Relaxed structures from a DFT study of an O vacancy holding one H in amorphous In-Ga-Zn oxide (In:Ga:Zn = 4:1:1)

They can include metastable forms and reference structures, such as a clean host or a free molecule. Learned potentials proposed many of the starting structures, and made any amorphous part.

A periodic cell (Ga12HIn48O101Zn12, charge -1), relaxed in HSE06:
174
Lattice="13.1759 0 0 0 13.1759 0 0 0 13.1759" pbc="T T T"
O 1.574 6.706 0.168
O 4.02 11.438 0.204
O 2.689 1.479 0.345
O 6.292 8.846 0.524
O 0.982 9.396 0.464
In 10.684 12.504 0.495
O 5.196 0.767 0.732
O 9.182 5.924 0.69
In 7.519 7.17 0.673
O 6.662 11.492 0.838
O 1.266 12.496 0.922
O 12.111 4.857 1.013
O 11.896 10.921 1.005
O 8.004 1.317 1.058
O 11.056 1.407 1.156
O 12.19 7.44 1.162
In 10.975 9.089 1.214
O 0.867 2.896 1.261
O 8.923 9.038 1.326
Ga 0.49 10.933 1.439
O 4.358 3.345 1.529
In 3.319 12.885 1.502
O 3.841 6.312 1.593
O 3.42 9.284 1.59
O 9.223 11.985 1.828
In 6.161 2.244 1.917
Ga 2.609 2.628 1.943
In 2.268 7.696 1.967
Zn 7.403 12.769 2.019
In 5.33 10.062 2.098
Zn 9.373 1.958 2.306
In 12.214 3.026 2.26
Ga 12.4 6.085 2.493
In 8.941 5.127 2.621
O 7.288 6.413 2.654
O 7.591 3.419 2.823
O 10.302 3.582 2.928
In 4.338 4.996 3.032
O 3.042 1.162 3.106
O 0.867 6.795 3.104
In 8.887 10.432 3.14
O 4.011 11.641 3.128
O 0.801 10.744 3.236
O 6.351 0.674 3.442
O 2.51 3.856 3.419
O 10.726 6.371 3.387
O 10.877 9.651 3.372
O 6.854 10.905 3.433
O 5.502 8.495 3.625
O 12.471 1.721 3.844
O 12.761 4.588 3.787
O 9.464 0.845 3.887
Ga 6.972 7.522 4.073
Zn 2.558 10.732 4.149
O 8.393 8.7 4.378
Ga 11.127 0.745 4.6
O 5.346 4.1 4.554
Zn 10.825 4.617 4.622
In 1.494 5.488 4.579
In 10.347 7.997 4.595
In 12.497 10.417 4.617
In 4.61 13.019 4.602
O 3.593 6.147 4.778
In 2.55 2.269 4.862
In 7.307 3.55 4.891
O 8.886 4.98 4.95
O 2.491 8.945 4.872
In 7.792 0.239 4.961
Zn 4.194 8.088 4.987
O 11.441 12.168 5.122
O 8.717 11.504 5.22
O 12.302 8.364 5.349
In 6.872 10.35 5.496
In 12.892 2.794 5.654
O 1.074 1.144 5.844
O 4.222 1.573 5.797
O 6.722 6.829 5.782
O 3.13 11.81 5.816
O 1.495 3.829 5.929
O 6.144 12.37 5.923
O 7.789 1.94 6.082
O 11.139 1.85 6.169
In 4.874 5.188 6.343
O 5.167 9.403 6.307
O 11.806 4.657 6.362
O 1.075 6.497 6.445
O 0.442 10.691 6.421
Ga 10.087 11.811 6.432
O 9.982 7.347 6.644
In 1.434 8.645 6.575
In 12.195 6.924 6.846
O 6.763 4.371 6.904
In 8.36 5.828 6.853
In 1.589 12.701 6.95
O 10.562 10.148 7.083
O 7.735 9.449 7.239
Zn 3.882 10.538 7.226
Ga 4.018 2.044 7.595
Zn 1.774 4.888 7.586
O 4.557 6.8 7.584
In 6.241 8.021 7.613
O 3.75 3.888 7.742
Ga 9.378 8.844 7.688
In 10.52 0.793 7.835
Zn 12.312 10.219 7.846
Zn 5.873 12.801 7.801
In 7.501 2.777 7.991
O 9.315 4.358 8.052
Ga 11.15 4.449 8.062
O 0.009 8.463 8.223
O 2.719 9.146 8.245
O 2.832 0.843 8.27
O 5.721 1.554 8.302
O 7.855 6.947 8.626
O 11.832 6.057 8.668
O 4.487 11.66 8.702
O 1.216 11.836 8.815
O 12.301 0.786 8.897
O 7.266 11.984 8.865
O 8.96 1.616 8.986
O 1.287 3.7 9.13
O 2.05 6.191 9.225
In 3.701 7.506 9.356
O 11.361 3.325 9.466
O 9.813 8.65 9.492
O 5.511 8.706 9.526
Zn 5.995 10.669 9.548
In 1.281 9.846 9.669
In 0.028 2.375 9.928
In 0.153 6.748 9.858
O 12.233 10.642 9.862
In 2.956 12.707 9.949
O 7.328 3.622 10.007
In 3.045 4.311 10.028
H 10.2 12.481 10.127
In 8.546 12.96 10.051
Zn 5.742 1.525 10.228
In 9.408 3.772 10.201
Ga 8.767 7.245 10.215
In 12.865 12.559 10.283
O 4.426 5.821 10.539
O 4.622 3.095 10.746
O 1.243 0.704 10.859
O 9.622 5.772 10.944
O 0.732 8.355 11.009
In 10.688 9.827 10.958
O 2.325 10.957 11.055
O 4.443 0.388 11.162
In 6.095 4.662 11.252
O 7.199 0.651 11.399
O 6.391 10.606 11.451
In 5.853 8.427 11.621
O 12.709 6.012 11.748
O 7.995 8.122 11.673
O 3.746 8.199 11.732
O 9.459 2.617 11.933
O 12.912 2.794 11.993
O 12.001 0.086 12.144
O 2.611 4.386 12.171
O 9.627 11.115 12.179
O 11.272 8.388 12.292
In 5.616 12.364 12.431
Ga 7.842 2 12.538
Zn 11.176 2.03 12.483
In 4.33 2.283 12.631
O 6.003 6.295 12.55
In 3.654 6.236 12.673
In 10.842 6.174 12.697
Ga 0.163 7.857 12.743
In 2.873 9.869 12.743
O 6.427 3.155 12.801
In 0.744 1.021 12.917
In 0.663 4.58 12.939
In 7.927 10.197 12.998

A periodic cell (Ga12In48O102Zn12), relaxed in r2SCAN:
174
Lattice="13.1759 0 0 0 13.1759 0 0 0 13.1759" pbc="T T T"
O 1.572 6.683 0.222
O 3.976 11.463 0.19
O 2.676 1.487 0.409
In 10.719 12.621 0.482
O 6.315 8.899 0.566
O 0.939 9.353 0.585
O 5.171 0.783 0.746
O 9.156 5.906 0.739
In 7.549 7.224 0.702
O 11.872 10.961 0.92
O 6.567 11.519 0.874
O 12.085 4.818 1.048
O 1.226 12.508 0.98
O 8.027 1.26 1.097
O 11.086 1.435 1.165
O 12.142 7.395 1.159
In 11.005 9.103 1.223
O 0.846 2.873 1.326
O 8.935 9.048 1.266
O 4.337 3.393 1.534
Ga 0.445 10.947 1.494
O 9.13 11.789 1.453
In 3.309 12.896 1.529
O 3.403 9.32 1.638
O 3.852 6.398 1.657
In 6.135 2.261 1.901
Ga 2.614 2.644 1.993
In 2.226 7.742 2.043
Zn 7.35 12.776 2.047
In 5.316 10.121 2.095
In 12.191 2.991 2.33
Zn 9.329 1.963 2.373
Ga 12.362 6.052 2.522
In 8.887 5.112 2.668
O 7.208 6.41 2.68
O 7.581 3.384 2.848
O 10.267 3.551 2.98
In 4.362 5.03 3.048
O 0.812 6.78 3.13
In 8.889 10.428 3.086
O 3.061 1.179 3.173
O 3.995 11.636 3.155
O 0.716 10.805 3.307
O 2.507 3.892 3.449
O 10.695 6.355 3.417
O 10.872 9.723 3.385
O 6.953 11.081 3.44
O 6.297 0.732 3.479
O 9.429 0.628 3.807
O 12.732 4.544 3.833
O 5.598 8.702 3.769
O 12.33 1.644 3.92
Ga 6.97 7.523 4.105
Zn 2.509 10.759 4.172
O 8.406 8.705 4.345
O 5.297 4.056 4.585
In 1.486 5.489 4.602
In 10.36 8.012 4.624
In 4.535 13.066 4.623
Ga 11.01 0.669 4.732
Zn 10.788 4.611 4.659
In 12.443 10.447 4.738
O 3.612 6.2 4.798
O 2.451 8.939 4.823
In 2.566 2.325 4.931
In 7.251 3.456 4.923
In 7.718 0.167 4.973
O 8.84 4.907 4.962
Zn 4.184 8.136 5.003
O 12.333 8.325 5.337
O 8.662 11.503 5.413
In 6.807 10.312 5.478
O 11.348 12.164 5.46
In 12.841 2.764 5.67
O 1.052 1.158 5.841
O 6.692 6.795 5.794
O 3.055 11.833 5.842
O 4.225 1.598 5.88
O 6.048 12.334 5.931
O 1.462 3.839 5.976
O 7.852 1.865 6.126
O 11.047 1.789 6.271
O 11.781 4.6 6.386
In 4.865 5.193 6.366
O 5.103 9.404 6.374
O 1.075 6.489 6.471
O 0.414 10.659 6.51
O 9.983 7.197 6.617
In 1.426 8.636 6.578
Ga 9.984 11.568 6.66
O 6.738 4.297 6.931
In 8.329 5.745 6.859
In 12.186 6.894 6.877
O 10.582 9.872 7.007
In 1.524 12.749 7.018
O 7.745 9.378 7.194
Zn 3.818 10.576 7.244
Zn 1.777 4.913 7.611
In 6.222 8.014 7.638
Ga 4.003 2.059 7.676
O 4.568 6.766 7.662
Ga 9.329 8.647 7.702
O 3.727 3.908 7.798
Zn 5.813 12.779 7.807
Zn 12.26 10.155 7.906
In 7.495 2.699 8.035
O 9.299 4.27 8.095
Ga 11.139 4.415 8.093
In 10.706 1.22 8.202
O 5.707 1.517 8.347
O 13.169 8.401 8.266
O 2.715 9.144 8.255
O 10.051 12.388 8.305
O 2.762 0.915 8.353
O 7.922 6.961 8.604
O 11.82 5.99 8.717
O 4.425 11.663 8.746
O 7.184 11.876 8.81
O 12.597 0.74 8.855
O 1.287 11.806 8.852
O 8.912 1.562 9.219
O 1.24 3.823 9.199
O 2.07 6.226 9.246
O 11.338 3.098 9.367
In 3.704 7.534 9.419
O 9.874 8.538 9.48
O 5.525 8.7 9.568
Zn 5.928 10.64 9.57
In 1.282 9.813 9.69
In 0.159 6.727 9.887
O 12.251 10.622 9.866
In 0.183 2.333 9.971
O 7.285 3.607 10.029
In 3.075 4.35 10.044
In 2.968 12.714 10
In 8.579 12.699 9.985
Zn 5.822 1.547 10.282
In 9.363 3.729 10.25
Ga 8.777 7.205 10.254
In 12.979 12.504 10.332
O 4.438 5.854 10.614
O 4.645 3.112 10.745
In 10.659 9.81 10.901
O 1.304 0.707 10.971
O 9.623 5.72 10.977
O 0.749 8.339 11.065
O 2.181 10.997 11.144
O 4.446 0.445 11.176
In 6.107 4.67 11.324
O 7.249 0.569 11.401
O 6.39 10.625 11.473
O 9.428 11.377 11.602
O 8.016 8.122 11.684
In 5.865 8.457 11.68
O 12.695 6.026 11.793
O 3.737 8.232 11.768
O 9.457 2.66 12.027
O 12.929 2.833 12.003
O 11.948 0.142 12.072
O 2.642 4.351 12.224
O 11.221 8.442 12.311
In 5.593 12.395 12.426
Zn 11.197 2.131 12.501
Ga 7.854 1.919 12.557
In 4.275 2.316 12.626
O 6.012 6.311 12.623
In 3.666 6.253 12.734
O 6.446 3.104 12.833
In 10.825 6.147 12.754
Ga 0.161 7.825 12.776
In 2.816 9.876 12.787
In 0.718 1.053 13.002
In 0.68 4.591 12.996
In 7.966 10.355 13.008

A periodic cell (Ga12HIn48O101Zn12, charge +1), relaxed in r2SCAN:
174
Lattice="13.1759 0 0 0 13.1759 0 0 0 13.1759" pbc="T T T"
In 8 10.348 0.058
O 1.453 6.626 0.173
O 4.024 11.388 0.224
In 10.748 12.586 0.292
O 2.585 1.51 0.378
O 11.742 4.339 0.505
O 6.267 8.871 0.521
O 0.844 9.278 0.476
In 7.506 7.153 0.608
O 9.04 5.749 0.688
O 5.104 0.764 0.766
O 11.783 1.238 0.828
O 1.256 12.427 0.784
O 8.959 8.782 1.008
O 11.837 10.963 0.995
O 11.978 7.135 1.125
In 10.97 9.024 1.144
O 6.58 11.492 1.131
O 8.04 1.267 1.18
O 0.901 3.166 1.273
Ga 0.451 10.911 1.389
O 9.202 11.875 1.439
O 4.33 3.428 1.478
In 3.253 12.915 1.509
O 3.73 6.453 1.631
O 3.232 9.338 1.586
In 6.065 2.228 1.917
Ga 2.592 2.737 1.932
In 2.064 7.744 1.914
In 5.124 10.087 1.871
Zn 7.438 12.767 2.242
In 12.237 3.083 2.253
Zn 9.091 2.096 2.588
In 8.831 5.16 2.66
Ga 12.298 6.337 2.743
O 7.08 6.417 2.65
O 7.515 3.416 2.834
O 10.269 3.563 2.918
In 4.387 5.106 2.972
O 3.041 1.256 3.092
O 4.116 11.688 3.136
O 10.982 9.592 3.247
O 0.927 10.736 3.153
O 0.721 7.118 3.303
In 9.85 11.375 3.326
O 2.537 3.982 3.416
O 10.585 6.421 3.524
O 6.378 0.772 3.568
O 12.731 4.745 3.601
O 5.659 8.969 3.707
O 9.535 0.625 3.773
O 12.445 1.833 3.88
Ga 6.95 7.598 4.012
O 7.917 11.569 4.021
Zn 2.65 10.784 4.127
O 8.288 8.814 4.381
In 1.512 5.551 4.504
O 11.447 12.039 4.483
Ga 11.203 0.679 4.593
O 5.181 4.073 4.557
Zn 10.746 4.57 4.609
In 10.196 8.15 4.607
In 12.676 10.34 4.557
O 3.641 6.301 4.735
In 4.689 13.069 4.668
In 2.663 2.384 4.864
In 7.123 3.516 4.897
O 8.774 4.91 4.89
O 2.497 9.031 4.893
Zn 4.214 8.196 4.969
In 7.93 0.211 5.195
In 6.801 10.234 5.207
O 12.114 8.491 5.45
O 6.662 6.915 5.735
O 1.17 1.166 5.786
In 12.921 2.71 5.762
O 3.197 11.838 5.829
O 4.291 1.603 5.852
O 1.478 3.883 5.881
O 6.228 12.255 5.999
O 7.841 2.033 6.089
O 11.188 1.628 6.198
O 11.755 4.53 6.272
In 4.793 5.248 6.343
O 5.167 9.439 6.317
O 1.043 6.512 6.365
O 0.393 10.727 6.436
O 9.965 7.254 6.597
In 1.485 8.626 6.604
O 9.28 12.711 6.747
In 8.296 5.793 6.758
In 12.169 6.884 6.78
O 6.669 4.408 6.907
In 1.614 12.736 6.93
O 7.854 9.611 7.157
Zn 3.905 10.592 7.272
Zn 1.739 4.884 7.551
O 4.574 6.838 7.616
In 6.218 8.103 7.591
Ga 8.774 11.22 7.629
Ga 4.047 2.035 7.653
O 3.744 3.881 7.749
O 10.297 10.151 7.668
Zn 12.194 10.16 7.724
Ga 9.349 8.516 7.863
Zn 5.957 12.769 7.854
In 10.499 0.906 7.982
In 7.447 2.806 8.003
O 9.244 4.358 8.04
Ga 11.085 4.37 7.995
O 13.17 8.406 8.164
O 2.787 9.141 8.236
O 2.822 0.875 8.321
O 5.75 1.483 8.352
O 7.978 7.125 8.477
O 11.837 5.934 8.585
O 12.448 0.584 8.688
O 1.463 11.738 8.728
O 4.609 11.668 8.772
O 7.505 11.815 8.89
O 8.856 1.588 9.08
O 1.237 3.727 9.095
O 2.074 6.174 9.116
O 11.304 3.017 9.206
In 3.713 7.508 9.407
O 5.559 8.754 9.532
O 9.932 8.348 9.642
In 1.285 9.753 9.614
Zn 6.023 10.674 9.681
In 0.091 2.24 9.799
In 0.157 6.671 9.773
O 12.339 10.524 9.777
In 3.067 4.315 9.97
In 3.034 12.709 9.985
O 7.279 3.577 10.052
In 13.126 12.392 10.097
In 9.389 3.546 10.18
Ga 8.763 7.027 10.249
Zn 5.854 1.561 10.305
In 8.75 12.831 10.34
O 4.45 5.836 10.53
O 4.635 3.087 10.728
O 1.255 0.64 10.89
O 9.618 5.542 10.93
O 0.892 8.227 10.948
In 10.734 9.797 10.882
H 11.094 0.312 11.113
O 2.174 10.985 11.068
O 4.486 0.403 11.205
In 6.088 4.645 11.348
O 7.216 0.563 11.507
O 7.832 7.795 11.604
O 6.485 10.664 11.562
O 11.77 13.029 11.648
O 12.645 6.028 11.674
O 3.728 8.225 11.729
In 5.839 8.461 11.653
O 12.979 2.757 11.816
O 9.532 11.198 11.904
O 9.505 2.438 11.969
O 2.629 4.372 12.119
O 11.43 8.45 12.283
In 5.649 12.394 12.534
Ga 7.867 1.929 12.641
In 4.225 2.287 12.596
Ga 0.09 7.774 12.6
Zn 11.222 2.691 12.724
In 10.76 5.982 12.728
In 3.625 6.226 12.697
O 5.854 6.195 12.717
In 2.748 9.878 12.708
In 0.63 4.566 12.816
O 6.427 3.059 12.854
In 0.62 1.073 12.957

A periodic cell (Ga12HIn48O101Zn12, charge +1), relaxed in HSE06:
174
Lattice="13.1759 0 0 0 13.1759 0 0 0 13.1759" pbc="T T T"
In 8.003 10.34 0.054
O 1.454 6.636 0.173
O 4.034 11.38 0.251
In 10.782 12.531 0.29
O 2.583 1.511 0.371
O 11.751 4.315 0.484
O 6.277 8.868 0.512
O 0.889 9.288 0.459
In 7.515 7.153 0.589
O 9.067 5.774 0.682
O 5.103 0.751 0.772
O 11.809 1.198 0.802
O 1.268 12.418 0.794
O 8.965 8.787 0.996
O 11.862 10.926 1.005
O 11.98 7.135 1.132
In 10.966 9.011 1.14
O 6.599 11.483 1.124
O 8.024 1.288 1.173
O 0.906 3.182 1.284
Ga 0.473 10.895 1.393
O 4.33 3.393 1.511
O 9.23 11.902 1.463
In 3.253 12.909 1.513
O 3.717 6.399 1.636
O 3.272 9.294 1.58
In 6.076 2.221 1.92
Ga 2.585 2.721 1.936
In 2.087 7.721 1.902
In 5.14 10.085 1.871
In 12.244 3.095 2.249
Zn 7.454 12.772 2.234
Zn 9.083 2.115 2.589
In 8.851 5.173 2.645
O 7.161 6.47 2.644
O 7.516 3.434 2.829
Ga 12.316 6.355 2.75
O 10.274 3.583 2.893
In 4.342 5.07 2.995
O 2.98 1.232 3.082
O 4.112 11.69 3.139
O 10.979 9.591 3.245
O 0.923 10.718 3.162
O 0.76 7.093 3.295
In 9.827 11.343 3.334
O 2.526 3.947 3.446
O 10.607 6.438 3.534
O 6.363 0.766 3.554
O 12.731 4.754 3.591
O 5.686 8.984 3.713
O 9.504 0.662 3.795
O 12.404 1.856 3.888
Ga 6.995 7.633 4.008
O 7.919 11.583 4.04
Zn 2.649 10.779 4.138
O 8.323 8.854 4.391
In 1.502 5.529 4.52
O 11.418 12.044 4.459
Ga 11.175 0.681 4.59
O 5.223 4.116 4.56
Zn 10.76 4.588 4.597
In 10.212 8.156 4.61
In 12.663 10.364 4.557
In 4.691 13.064 4.664
O 3.628 6.28 4.75
In 2.583 2.327 4.857
In 7.151 3.558 4.888
O 8.789 4.933 4.884
O 2.533 9.038 4.94
Zn 4.238 8.179 4.979
In 7.914 0.232 5.197
In 6.814 10.244 5.22
O 12.125 8.504 5.438
O 6.71 6.959 5.73
O 1.115 1.134 5.803
O 4.23 1.591 5.826
In 12.882 2.692 5.782
O 3.2 11.838 5.832
O 1.437 3.851 5.883
O 6.218 12.268 5.986
O 7.772 2.049 6.083
O 11.172 1.598 6.21
O 11.744 4.51 6.279
In 4.789 5.233 6.347
O 5.197 9.44 6.324
O 1.032 6.508 6.361
O 0.385 10.743 6.423
O 9.985 7.283 6.605
In 1.485 8.621 6.607
In 8.311 5.822 6.749
In 12.18 6.916 6.784
O 9.247 12.729 6.758
O 6.683 4.449 6.897
In 1.631 12.718 6.929
O 7.863 9.631 7.161
Zn 3.913 10.574 7.268
Ga 4.03 2.028 7.631
Zn 1.734 4.843 7.559
O 4.601 6.837 7.598
In 6.236 8.105 7.592
Ga 8.77 11.236 7.647
O 3.738 3.874 7.729
O 10.297 10.176 7.679
Zn 12.2 10.168 7.732
Zn 5.946 12.773 7.849
Ga 9.355 8.541 7.869
In 10.455 0.914 7.989
In 7.416 2.847 7.997
O 9.247 4.412 8.038
Ga 11.079 4.403 8.004
O 0.004 8.422 8.15
O 2.779 9.122 8.241
O 2.833 0.847 8.309
O 5.733 1.502 8.342
O 7.997 7.152 8.47
O 11.878 5.951 8.57
O 12.398 0.635 8.71
O 1.431 11.745 8.736
O 4.598 11.668 8.764
O 7.481 11.827 8.884
O 8.834 1.674 9.04
O 1.269 3.676 9.11
O 2.073 6.156 9.116
O 11.299 3.083 9.243
In 3.726 7.481 9.38
O 5.552 8.743 9.528
In 1.302 9.766 9.624
O 9.917 8.387 9.656
Zn 6.008 10.676 9.682
In 0.053 2.258 9.822
In 0.173 6.675 9.778
O 12.352 10.522 9.792
O 7.267 3.648 10.033
In 3.056 4.311 9.996
In 3.021 12.698 9.984
In 13.078 12.414 10.058
In 9.368 3.58 10.173
Ga 8.772 7.044 10.247
Zn 5.817 1.544 10.296
In 8.751 12.876 10.298
O 4.445 5.823 10.518
O 4.611 3.075 10.754
O 1.224 0.605 10.89
O 9.644 5.57 10.92
O 0.888 8.232 10.932
In 10.758 9.797 10.902
O 2.277 10.942 11.043
H 10.984 0.094 11.062
O 4.474 0.378 11.211
In 6.064 4.637 11.352
O 7.208 0.574 11.49
O 7.805 7.772 11.593
In 5.839 8.466 11.648
O 6.47 10.662 11.567
O 11.729 12.988 11.625
O 12.663 6.024 11.674
O 3.746 8.204 11.745
O 13.003 2.74 11.832
O 9.477 2.509 11.978
O 9.568 11.127 11.974
O 2.615 4.411 12.12
O 11.463 8.454 12.29
In 5.645 12.383 12.539
Ga 7.859 1.933 12.628
In 4.244 2.253 12.614
Ga 0.107 7.783 12.595
Zn 11.226 2.644 12.71
In 10.782 5.959 12.724
In 3.635 6.225 12.702
O 5.851 6.174 12.72
In 2.787 9.864 12.712
O 6.405 3.045 12.843
In 0.632 4.564 12.822
In 0.633 1.05 12.949

A periodic cell (Ga12HIn48O101Zn12, charge +1), relaxed in r2SCAN:
174
Lattice="13.1759 0 0 0 13.1759 0 0 0 13.1759" pbc="T T T"
O 1.507 6.693 0.14
In 7.995 10.329 0.081
O 4.005 11.352 0.173
In 10.7 12.548 0.278
O 2.693 1.463 0.373
O 0.831 9.375 0.422
O 6.28 8.84 0.51
O 9.088 5.708 0.638
In 7.541 7.125 0.585
O 5.158 0.726 0.773
O 1.288 12.471 0.88
O 12.054 4.778 0.996
O 8.968 8.75 0.987
O 12.076 7.334 1.102
O 11.825 11.002 1.096
O 6.543 11.448 1.131
O 7.977 1.236 1.168
O 11.051 1.38 1.156
In 10.964 9.082 1.151
O 0.839 2.855 1.257
Ga 0.451 10.948 1.416
O 4.336 3.367 1.509
O 9.165 11.821 1.462
In 3.316 12.865 1.52
O 3.751 6.413 1.633
O 3.22 9.309 1.562
In 5.123 10.017 1.865
In 6.092 2.189 1.969
Ga 2.599 2.632 1.951
In 2.089 7.712 1.951
Zn 7.41 12.72 2.237
In 12.189 3.003 2.29
Zn 9.376 1.883 2.355
Ga 12.305 6.054 2.485
In 8.84 5.069 2.611
O 7.139 6.398 2.614
O 7.492 3.415 2.833
O 10.241 3.504 2.969
In 4.363 5.039 2.975
O 3.106 1.185 3.129
O 4.136 11.619 3.133
O 0.707 6.875 3.151
O 0.927 10.691 3.168
O 10.952 9.588 3.263
O 2.489 3.915 3.376
O 10.632 6.327 3.379
In 9.84 11.375 3.363
O 6.37 0.722 3.585
O 5.673 8.915 3.698
O 9.561 0.565 3.824
O 12.731 4.58 3.76
O 12.459 1.708 3.875
Ga 6.979 7.55 3.996
O 7.894 11.538 4.029
Zn 2.655 10.725 4.107
O 8.321 8.743 4.403
In 1.483 5.519 4.523
In 10.246 8.034 4.5
Ga 11.232 0.601 4.649
O 5.169 4.02 4.572
Zn 10.758 4.594 4.601
In 12.662 10.29 4.556
O 11.43 11.964 4.576
O 3.626 6.254 4.725
In 4.674 13.029 4.662
In 2.721 2.381 4.878
In 7.161 3.507 4.883
O 8.788 4.94 4.885
O 2.485 8.96 4.856
Zn 4.221 8.147 4.955
In 7.888 0.22 5.169
In 6.811 10.188 5.196
O 12.162 8.416 5.382
In 12.959 2.778 5.63
O 6.626 6.889 5.722
O 1.206 1.194 5.799
O 3.199 11.787 5.811
O 4.34 1.578 5.855
O 1.554 3.887 5.912
O 6.215 12.231 6.005
O 7.909 2.041 6.121
O 11.4 1.493 6.288
O 11.761 4.502 6.299
In 4.786 5.237 6.337
O 5.162 9.407 6.302
O 1.046 6.513 6.39
O 0.407 10.714 6.435
O 9.983 7.253 6.558
In 1.47 8.63 6.593
In 8.304 5.794 6.743
O 9.226 12.722 6.741
In 12.174 6.901 6.793
O 6.67 4.411 6.881
In 1.639 12.713 6.891
O 7.842 9.615 7.151
Zn 3.93 10.57 7.261
Ga 4.064 2.047 7.639
Zn 1.731 4.89 7.581
O 4.54 6.828 7.625
In 6.204 8.073 7.587
O 10.295 10.183 7.631
Ga 8.752 11.223 7.633
O 3.761 3.88 7.783
Ga 9.355 8.531 7.794
Zn 12.187 10.265 7.754
Zn 5.945 12.758 7.848
In 10.289 1.014 7.878
In 7.404 2.843 8.023
O 9.263 4.363 8.032
Ga 11.104 4.393 8.009
O 13.143 8.463 8.169
O 2.756 9.177 8.247
O 2.855 0.852 8.252
O 5.753 1.477 8.357
O 7.979 7.122 8.441
O 11.847 5.96 8.6
O 4.586 11.652 8.777
O 1.304 11.872 8.764
O 7.497 11.823 8.9
O 8.802 1.636 9.134
O 1.223 3.685 9.112
O 2.037 6.166 9.149
O 11.3 3.045 9.226
O 11.918 0.48 9.308
In 3.678 7.515 9.411
O 5.55 8.745 9.52
O 9.914 8.374 9.577
In 1.212 9.798 9.565
Zn 6.024 10.662 9.674
In 0.136 6.702 9.819
O 12.292 10.61 9.82
In 0.013 2.322 9.945
In 3.009 12.76 9.925
O 7.279 3.732 9.997
In 3.033 4.289 10.006
H 11.296 0.507 10.065
In 9.37 3.643 10.191
Ga 8.773 7.047 10.214
Zn 5.796 1.508 10.297
In 8.735 12.827 10.395
In 0.052 12.315 10.547
O 4.381 5.837 10.564
O 4.63 3.076 10.727
O 1.305 0.823 10.84
In 10.691 9.79 10.849
O 9.692 5.613 10.912
O 0.858 8.286 10.955
O 1.954 11.107 11.106
O 4.457 0.361 11.198
In 6.062 4.67 11.33
O 7.173 0.582 11.5
O 7.843 7.8 11.576
In 5.846 8.454 11.644
O 6.516 10.659 11.552
O 12.665 6.005 11.714
O 3.717 8.276 11.687
O 9.561 11.211 11.934
O 9.424 2.561 11.977
O 12.848 2.852 11.968
O 12.133 0.082 12.117
O 2.603 4.347 12.175
O 11.374 8.442 12.234
In 5.645 12.367 12.523
Ga 7.828 1.94 12.645
Zn 11.158 2.227 12.605
In 4.301 2.301 12.63
Ga 0.078 7.834 12.645
In 10.806 6.093 12.743
O 5.853 6.232 12.685
In 3.617 6.251 12.694
In 2.699 9.884 12.673
O 6.409 3.094 12.834
In 0.649 4.599 12.934
In 0.738 1.092 12.964
